Relaxed surfaces of TaGa2 (I41/amd)

Miller indices refer to the conventional cell with roughly a = 3.9 Å, c = 25.8 Å. A slab's termination, or an adsorbate's site, needn't be the most stable one. Unless it was free, the lattice is the bulk crystal's, which may come from another functional.

A (116) slab (40 Ga and 20 Ta atoms), relaxed in r2SCAN:
60
Lattice="5.4007 0 0 0 15.4293 0 0 0 24.3951" pbc="T T F"
Ga 1.344 4.601 7.336
Ga 2.683 7.251 7.301
Ga 5.367 7.262 7.337
Ga 0.006 12.316 7.336
Ga 1.384 14.977 7.337
Ga 4.068 14.965 7.301
Ga 2.771 2.268 7.429
Ga 3.98 9.982 7.429
Ta 0.092 1.991 7.8
Ta 4.072 4.844 7.833
Ta 1.258 9.706 7.8
Ta 2.679 12.558 7.833
Ta 2.747 0.377 9.824
Ga 4.008 2.952 9.842
Ga 0.01 5.717 9.84
Ga 2.67 5.721 9.836
Ta 4.004 8.092 9.824
Ga 2.743 10.667 9.842
Ga 1.341 13.432 9.84
Ga 4.081 13.436 9.836
Ga 0.02 0.613 10.02
Ta 1.343 3.266 9.98
Ga 1.331 8.328 10.02
Ta 0.007 10.98 9.98
Ta 1.31 6.503 12.018
Ta 0.04 14.217 12.018
Ga 1.323 1.432 12.1
Ga 0.027 9.147 12.1
Ga 2.639 4.179 12.225
Ga 5.339 4.162 12.17
Ga 1.412 11.876 12.17
Ga 4.112 11.893 12.225
Ga 4.024 6.908 12.295
Ga 2.727 14.623 12.295
Ta 4.011 1.838 12.378
Ta 2.74 9.553 12.378
Ga 4.031 0.013 14.375
Ta 4.043 5.075 14.415
Ga 2.72 7.727 14.375
Ta 2.708 12.789 14.415
Ta 1.304 0.249 14.571
Ga 2.71 2.623 14.556
Ga 5.37 2.619 14.559
Ga 1.308 5.388 14.553
Ta 0.047 7.964 14.571
Ga 1.38 10.334 14.559
Ga 4.041 10.338 14.556
Ga 0.043 13.103 14.553
Ta 1.371 3.497 16.562
Ta 2.792 6.349 16.595
Ta 5.38 11.211 16.562
Ta 3.959 14.064 16.595
Ga 0.071 6.073 16.966
Ga 1.279 13.787 16.966
Ga 2.667 1.078 17.058
Ga 5.383 1.09 17.094
Ga 4.044 3.739 17.06
Ga 1.368 8.804 17.094
Ga 4.084 8.793 17.058
Ga 2.706 11.454 17.06

A (118) slab (40 Ga and 20 Ta atoms), relaxed in r2SCAN:
60
Lattice="5.4007 0 0 2.7003 17.0031 0 0 0 25.2581" pbc="T T F"
Ga 5.436 9.063 7.489
Ga 4.096 11.555 7.703
Ga 6.801 11.554 7.733
Ta 2.72 9.208 7.926
Ga 2.773 14.068 8.245
Ga 6.749 16.324 8.482
Ta 5.483 13.811 8.61
Ga 5.371 1.814 8.695
Ga 2.673 1.857 8.787
Ta 4.089 16.483 9.044
Ga 1.3 4.455 9.106
Ga 2.709 6.643 9.07
Ta 4.009 4.152 9.467
Ta 5.36 7.035 9.636
Ga 4.083 9.533 10.008
Ga 6.743 9.485 10.005
Ta 2.735 11.897 10.339
Ga 5.41 12.054 10.55
Ga 3.995 14.417 10.784
Ta 6.728 14.688 10.987
Ga 5.324 0.085 11.13
Ga 2.66 0.087 11.238
Ta 1.233 2.459 11.328
Ga 3.977 2.54 11.551
Ga 5.43 4.976 11.6
Ta 2.705 5.21 11.719
Ga 1.375 7.551 11.91
Ga 4.051 7.57 11.929
Ta 5.445 9.927 12.259
Ga 2.737 10.278 12.527
Ga 6.714 12.503 12.731
Ta 4.006 12.854 12.999
Ga 2.676 15.229 13.348
Ga 5.4 15.21 13.329
Ta 4.046 0.568 13.539
Ga 1.321 0.802 13.658
Ga 2.773 3.237 13.707
Ta 5.518 3.319 13.93
Ga 4.091 5.691 14.02
Ga 1.427 5.692 14.128
Ta 2.723 8.092 14.271
Ga 5.456 8.364 14.474
Ga 4.041 10.727 14.708
Ta 6.716 10.884 14.919
Ga 5.368 13.247 15.25
Ga 2.708 13.296 15.253
Ta 4.092 15.746 15.622
Ta 2.741 1.625 15.791
Ga 5.45 1.323 16.152
Ta 5.362 6.297 16.214
Ga 6.742 16.138 16.189
Ga 4.078 3.921 16.471
Ga 1.38 3.964 16.563
Ta 3.968 8.969 16.648
Ga 2.702 6.457 16.776
Ga 6.678 8.713 17.013
Ta 6.731 13.573 17.332
Ga 2.65 11.227 17.525
Ga 5.355 11.225 17.556
Ga 4.015 13.718 17.769

A (001) slab (8 Ga and 4 Ta atoms), relaxed in r2SCAN with the first 4 atoms held:
12
Lattice="3.8188 0 0 0 3.8188 0 0 0 26.1369" pbc="T T F"
Ga 0 1.909 11.614
Ta 1.909 0 12.121
Ga 0 0 14.028
Ga 1.909 1.909 14.016
Ga 1.909 0 7.446
Ga 0 1.909 7.46
Ta 1.909 1.909 9.442
Ga 0 0 9.832
Ta 1.909 0 16
Ga 0 1.909 16.252
Ta 0 0 18.167
Ga 1.909 1.909 18.443

A (114) slab (40 Ga and 20 Ta atoms), relaxed in r2SCAN:
60
Lattice="5.4007 0 0 2.7003 14.1988 0 0 0 27.1897" pbc="T T F"
Ga 6.741 8.774 7.501
Ga 5.378 6.133 7.743
Ga 2.638 6.154 7.791
Ta 3.988 8.486 7.859
Ga 4.03 3.611 8.176
Ga 5.442 1.361 8.605
Ta 1.364 3.894 8.68
Ga 4.045 12.921 8.849
Ga 6.774 12.916 8.882
Ta 2.759 1.177 9.005
Ga 5.461 10.365 9.159
Ta 2.727 10.477 9.548
Ta 6.682 7.508 10.129
Ga 4.026 7.782 10.269
Ga 2.688 5.163 10.497
Ga 5.357 5.155 10.467
Ga 1.276 2.383 10.94
Ta 4.02 2.771 10.991
Ta 2.73 14.032 11.235
Ga 2.711 0.166 11.401
Ga 4.108 11.703 11.504
Ga 6.801 11.711 11.536
Ga 2.737 9.053 12.02
Ta 5.467 9.367 12.138
Ta 4.027 6.267 12.518
Ga 1.361 6.739 12.697
Ga 2.645 4.009 13.048
Ga 5.343 3.999 13.046
Ga 4.025 1.287 13.329
Ta 1.312 1.768 13.606
Ta 5.439 12.854 13.584
Ga 2.726 13.335 13.861
Ga 4.106 10.613 14.142
Ga 6.808 10.623 14.143
Ga 5.39 7.883 14.493
Ta 2.724 8.355 14.672
Ta 1.284 5.255 15.052
Ga 4.014 5.569 15.169
Ga 2.642 2.919 15.685
Ga 5.351 2.911 15.653
Ga 1.339 0.258 15.789
Ta 4.021 0.59 15.955
Ta 2.731 11.851 16.199
Ga 5.475 12.239 16.249
Ga 4.063 9.459 16.693
Ga 6.795 9.467 16.723
Ga 2.725 6.84 16.92
Ta 5.47 7.114 17.061
Ta 4.024 4.145 17.642
Ga 1.29 4.257 18.031
Ta 3.992 13.445 18.185
Ga 2.705 1.701 18.341
Ga 5.378 1.706 18.308
Ta 5.387 10.728 18.51
Ga 6.709 13.261 18.584
Ga 2.721 11.011 19.014
Ta 2.762 6.136 19.331
Ga 4.113 8.468 19.399
Ga 6.774 8.489 19.447
Ga 5.41 5.848 19.689
